Relaxed structures: monolayer HfS2 on Ta(100)

The learned potential PET-MAD placed the sheet on the contact. DFT then relaxed the sheet and the contact's outer planes.

The sheet on a slab of the contact (Hf15S30Ta80), relaxed in r2SCAN+rVV10:
125
Lattice="-3.6332 12.5859 0 -12.7163 -3.1465 0 0 0 25.5787" pbc="T T F"
Ta -9.537 -2.36 7.026
Ta -6.358 -1.573 7.026
Ta -3.179 -0.787 7.026
Ta 0 0 7.026
Ta -10.446 0.787 7.026
Ta -7.266 1.573 7.026
Ta -4.087 2.36 7.026
Ta -0.908 3.146 7.026
Ta -11.354 3.933 7.026
Ta -8.175 4.72 7.026
Ta -4.996 5.506 7.026
Ta -1.817 6.293 7.026
Ta -12.262 7.08 7.026
Ta -9.083 7.866 7.026
Ta -5.904 8.653 7.026
Ta -2.725 9.439 7.026
Ta -11.581 -1.18 8.485
Ta -8.402 -0.393 8.485
Ta -5.223 0.393 8.485
Ta -2.044 1.18 8.485
Ta -12.489 1.966 8.485
Ta -9.31 2.753 8.485
Ta -6.131 3.54 8.485
Ta -2.952 4.326 8.485
Ta -13.398 5.113 8.485
Ta -10.219 5.9 8.485
Ta -7.039 6.686 8.485
Ta -3.86 7.473 8.485
Ta -14.306 8.259 8.485
Ta -11.127 9.046 8.485
Ta -7.948 9.833 8.485
Ta -4.769 10.619 8.485
Ta -9.537 -2.36 10.161
Ta -6.358 -1.573 10.161
Ta -3.179 -0.787 10.161
Ta 0 0 10.161
Ta -10.446 0.787 10.161
Ta -7.266 1.573 10.161
Ta -4.087 2.36 10.161
Ta -0.908 3.146 10.161
Ta -11.354 3.933 10.161
Ta -8.175 4.72 10.161
Ta -4.996 5.506 10.161
Ta -1.817 6.293 10.161
Ta -12.262 7.08 10.161
Ta -9.083 7.866 10.161
Ta -5.904 8.653 10.161
Ta -2.725 9.439 10.161
Ta -8.404 -0.368 11.84
Ta -12.518 1.952 11.821
Ta -2.972 4.343 11.785
Ta -13.402 5.117 11.777
Ta -10.222 5.913 11.837
Ta -3.858 7.468 11.779
Ta -14.292 8.26 11.785
Ta -11.136 9.055 11.791
Ta -11.581 -1.189 11.863
Ta -5.181 0.38 11.89
Ta -2.018 1.152 11.858
Ta -9.32 2.751 11.875
Ta -6.162 3.553 11.869
Ta -7.06 6.685 11.903
Ta -7.911 9.815 11.874
Ta -4.76 10.605 11.854
Ta -11.395 3.93 13.313
Ta -15.435 6.304 13.251
Ta -1.837 6.317 13.271
Ta -12.253 7.083 13.271
Ta -9.528 -2.352 13.383
Ta -5.026 5.512 13.448
Ta -16.314 9.386 13.419
Ta -10.512 0.74 13.535
Ta -4.043 2.42 13.481
Ta -0.981 3.133 13.451
Ta -9.143 7.937 13.473
Ta -5.808 8.614 13.5
Ta -9.984 10.977 13.485
Ta -7.129 1.543 13.614
Ta -6.668 11.687 13.609
Ta -8.274 4.696 13.738
S -8.434 -0.321 14.566
S -6.222 3.58 14.647
S -4.931 0.289 14.686
S -2.677 3.358 15.349
S -12.103 0.33 15.385
S -10.185 3.789 15.408
S -4.719 6.87 15.394
S -10.1 9.454 15.435
S -13.753 3.622 15.549
S -8.539 6.594 15.492
S -14.062 9.513 15.504
S -6.559 9.808 15.545
S -1.186 0.172 15.557
S -12.076 6.505 15.694
S -2.936 9.744 15.724
Hf -8.239 2.424 16.329
Hf -6.654 -0.659 16.422
Hf -4.89 2.315 16.43
Hf -10.077 -0.75 16.517
Hf -6.497 5.395 16.502
Hf -2.928 5.576 16.81
Hf -11.859 2.42 16.855
Hf -12.093 8.695 17.001
Hf -1.067 2.394 17.055
Hf -8.369 8.648 17.112
Hf -4.778 8.641 17.132
Hf -10.176 5.53 17.249
Hf -15.684 8.677 17.211
Hf -6.459 11.742 17.171
Hf -13.879 5.552 17.28
S -9.961 1.329 17.942
S -6.595 1.333 17.916
S -4.754 4.354 17.975
S -8.337 -1.671 18.074
S -8.198 4.329 18.061
S -3.098 1.404 18.168
S -8.558 10.907 18.172
S -11.86 -1.681 18.316
S -13.794 1.405 18.269
S -6.593 7.412 18.309
S -11.993 4.384 18.52
S -2.977 7.479 18.501
S -10.245 7.721 18.494
S -13.801 7.68 18.597
S -4.771 10.729 18.633

The sheet on a slab of the contact (Hf15S30Ta96), relaxed in r2SCAN+rVV10:
141
Lattice="-3.6332 12.5859 0 -12.7163 -3.1465 0 0 0 27.2574" pbc="T T F"
Ta -11.581 -1.18 7.043
Ta -8.402 -0.393 7.043
Ta -5.223 0.393 7.043
Ta -2.044 1.18 7.043
Ta -12.489 1.966 7.043
Ta -9.31 2.753 7.043
Ta -6.131 3.54 7.043
Ta -2.952 4.326 7.043
Ta -13.398 5.113 7.043
Ta -10.219 5.9 7.043
Ta -7.039 6.686 7.043
Ta -3.86 7.473 7.043
Ta -14.306 8.259 7.043
Ta -11.127 9.046 7.043
Ta -7.948 9.833 7.043
Ta -4.769 10.619 7.043
Ta -9.537 -2.36 8.511
Ta -6.358 -1.573 8.511
Ta -3.179 -0.787 8.511
Ta 0 0 8.511
Ta -10.446 0.787 8.511
Ta -7.266 1.573 8.511
Ta -4.087 2.36 8.511
Ta -0.908 3.146 8.511
Ta -11.354 3.933 8.511
Ta -8.175 4.72 8.511
Ta -4.996 5.506 8.511
Ta -1.817 6.293 8.511
Ta -12.262 7.08 8.511
Ta -9.083 7.866 8.511
Ta -5.904 8.653 8.511
Ta -2.725 9.439 8.511
Ta -11.581 -1.18 10.155
Ta -8.402 -0.393 10.155
Ta -5.223 0.393 10.155
Ta -2.044 1.18 10.155
Ta -12.489 1.966 10.155
Ta -9.31 2.753 10.155
Ta -6.131 3.54 10.155
Ta -2.952 4.326 10.155
Ta -13.398 5.113 10.155
Ta -10.219 5.9 10.155
Ta -7.039 6.686 10.155
Ta -3.86 7.473 10.155
Ta -14.306 8.259 10.155
Ta -11.127 9.046 10.155
Ta -7.948 9.833 10.155
Ta -4.769 10.619 10.155
Ta -9.537 -2.36 11.881
Ta -6.358 -1.573 11.881
Ta -3.179 -0.787 11.881
Ta 0 0 11.881
Ta -10.446 0.787 11.881
Ta -7.266 1.573 11.881
Ta -4.087 2.36 11.881
Ta -0.908 3.146 11.881
Ta -11.354 3.933 11.881
Ta -8.175 4.72 11.881
Ta -4.996 5.506 11.881
Ta -1.817 6.293 11.881
Ta -12.262 7.08 11.881
Ta -9.083 7.866 11.881
Ta -5.904 8.653 11.881
Ta -2.725 9.439 11.881
Ta -13.403 5.121 13.449
Ta -10.221 5.902 13.446
Ta -11.554 -1.209 13.522
Ta -8.399 -0.397 13.521
Ta -5.228 0.416 13.5
Ta -2.006 1.166 13.539
Ta -12.507 1.976 13.453
Ta -9.341 2.742 13.495
Ta -6.143 3.537 13.544
Ta -2.983 4.344 13.526
Ta -7.046 6.697 13.51
Ta -14.296 8.254 13.519
Ta -11.125 9.045 13.459
Ta -7.953 9.84 13.462
Ta -4.727 10.602 13.538
Ta -3.877 7.47 13.559
Ta -12.263 7.09 14.935
Ta -11.405 3.955 14.953
Ta -8.23 4.713 15.016
Ta -9.08 7.89 14.956
Ta -6.348 -1.565 15.08
Ta -13.6 0.047 15.144
Ta -10.521 0.762 15.109
Ta -1.837 6.303 15.127
Ta -5.962 8.728 15.139
Ta -13.109 10.184 15.128
Ta -6.818 11.779 15.148
Ta -7.303 1.537 15.221
Ta -15.345 6.267 15.173
Ta -3.963 2.33 15.27
Ta -16.206 9.348 15.258
Ta -5.078 5.483 15.367
S -5.247 0.483 16.255
S -1.769 1.074 16.346
S -3.048 4.359 16.318
S -12.215 0.975 16.997
S -8.928 1.101 17.035
S -14.274 4.538 17.049
S -6.98 4.569 17.082
S -6.901 10.232 17.079
S -10.963 10.301 17.138
S -10.753 -2.209 17.236
S -10.542 4.406 17.198
S -5.376 7.36 17.153
S -3.389 10.6 17.23
S -8.89 7.242 17.349
S -12.476 7.371 17.4
Hf -5.079 3.143 17.988
Hf -3.477 0.107 18.1
Hf -1.71 3.089 18.099
Hf -6.907 0.026 18.178
Hf -3.319 6.187 18.159
Hf -12.464 3.213 18.415
Hf -8.67 3.177 18.502
Hf -8.958 9.466 18.572
Hf -10.595 0.055 18.711
Hf -14.305 6.255 18.811
Hf -5.217 9.406 18.781
Hf -7.01 6.296 18.933
Hf -15.971 9.359 18.889
Hf -12.498 9.452 18.885
Hf -10.694 6.321 18.951
S -6.791 2.089 19.623
S -3.407 2.101 19.588
S -1.571 5.144 19.611
S -5.167 -0.924 19.712
S -5.015 5.087 19.7
S -12.633 -0.958 19.825
S -5.381 11.673 19.838
S -10.628 2.2 19.918
S -8.695 -0.904 19.982
S -3.423 8.185 19.972
S -7.105 8.506 20.129
S -12.505 5.091 20.157
S -8.819 5.143 20.19
S -10.607 8.455 20.244
S -14.291 8.34 20.331
